Relaxed structures from a DFT study of these cases:
- bulk polar (Pca21) Hf0.5Zr0.5O2; ordered alloy, stress-free
- bulk fcc Rh; stress-free
- a shorted capacitor of polar (Pca21) Hf0.5Zr0.5O2 (111) between Rh(111) electrodes; 6 cation planes thick, ordered alloy, fcc Rh strained to fit the film, abrupt single-domain model

They can include metastable forms, forms that only their symmetry keeps from distorting, and reference structures, such as a clean host or a free molecule. Many lattices were held, and may come from another functional. Learned potentials proposed many of the starting structures, and made any amorphous part.

A periodic stack of film and electrode (12 Hf, 47 O, 35 Rh and 12 Zr atoms), relaxed in r2SCAN+rVV10 with its third lattice vector free:
106
Lattice="-3.4862 6.227 0 -7.2698 0 0 1.4763 -2.3446 28.9084" pbc="T T T"
Hf -8.918 3.241 0.152
O -3.498 2.021 0.513
O -8.985 5.4 0.922
O -6.912 2.949 0.984
O -0.588 0.398 1.728
O -4.579 3.757 1.968
O -3.296 0.02 2.088
O -1.836 3.222 2.267
Hf -3.528 2.061 2.735
O -5.442 1.175 2.819
Zr -7.244 2.109 2.871
Zr -8.634 5.291 2.96
Hf -5.135 5.365 3.062
O -6.921 4.131 3.523
O -1.712 1.236 3.826
O -3.182 5.117 3.896
O -4.049 2.53 4.66
O -4.578 -0.385 4.985
O -6.794 2.135 5.093
O -5.32 5.348 5.211
O -8.927 3.3 5.734
Hf -6.986 4.163 5.714
Zr -3.449 4.246 5.799
Zr -1.371 1.174 5.913
Hf -5.125 1.251 6.013
O -6.921 0.026 6.49
O -5.183 3.362 6.744
O -3.181 1.018 6.865
O -7.555 4.677 7.614
O -8.014 1.765 7.94
O -2.997 4.281 8.032
O -5.32 1.226 8.179
O -5.134 5.475 8.626
Hf -6.997 0.071 8.723
Zr -3.463 0.116 8.797
Zr -4.837 3.307 8.771
Hf -8.601 3.388 8.967
O -3.109 2.149 9.355
O -6.632 3.293 9.745
O -8.665 5.416 9.789
O -0.322 0.627 10.678
O -4.207 3.936 10.706
O -2.876 0.222 11.079
O -8.727 3.193 11.233
O -5.102 1.317 11.308
Hf -3.293 2.257 11.505
Zr -6.77 2.353 11.645
Zr -4.771 -0.809 11.876
Hf -1.249 -0.811 11.949
O -6.513 4.315 12.423
O -6.582 -0.897 12.724
O -3.983 3.012 13.197
O -6.726 1.968 13.625
O -4.15 0.111 13.659
O -1.517 -0.297 13.981
O -8.473 3.736 14.358
Hf -4.953 1.61 14.747
Zr -3.162 4.407 14.714
Hf -6.76 4.785 14.773
Zr -1.005 1.564 15.028
O -6.429 0.217 15.314
O -2.992 2.089 15.271
O -5.136 3.646 15.265
Rh -3.782 -0.902 17.255
Rh -5.831 0.791 17.278
Rh -3.163 1.764 17.332
Rh -1.155 -0.034 17.402
Rh -7.807 2.667 17.351
Rh -5.228 3.552 17.353
Rh -2.588 4.417 17.426
Rh -2.244 -1.218 19.521
Rh -4.256 0.6 19.47
Rh -1.632 1.472 19.534
Rh -6.278 2.338 19.492
Rh -3.676 3.247 19.505
Rh -6.869 -0.308 19.568
Rh -8.303 4.155 19.556
Rh -0.664 -1.476 21.686
Rh -5.326 -0.594 21.703
Rh -2.701 0.308 21.684
Rh -7.36 1.192 21.706
Rh -4.733 2.085 21.671
Rh -2.124 2.961 21.705
Rh -6.762 3.856 21.691
Rh -3.759 -0.866 23.798
Rh -5.218 3.569 23.846
Rh 0.888 -1.78 23.901
Rh -1.127 0.037 23.886
Rh -5.819 0.885 23.852
Rh -3.172 1.809 23.861
Rh -7.834 2.699 23.891
Rh -4.208 0.639 25.946
Rh -6.282 2.385 25.942
Rh -4.761 -1.971 26.049
Rh -2.208 -1.149 25.964
Rh -6.876 -0.313 26.03
Rh -1.658 1.518 26.062
Rh -3.697 3.263 26.055
O -6.282 2.098 27.902
O 0.39 -0.738 28.069
O -4.15 -1.248 28.15
O -1.794 1.85 28.162
O -3.969 2.987 28.536
Hf -2.037 3.849 28.749
Zr -3.705 0.842 28.777
Zr -5.835 3.887 28.808
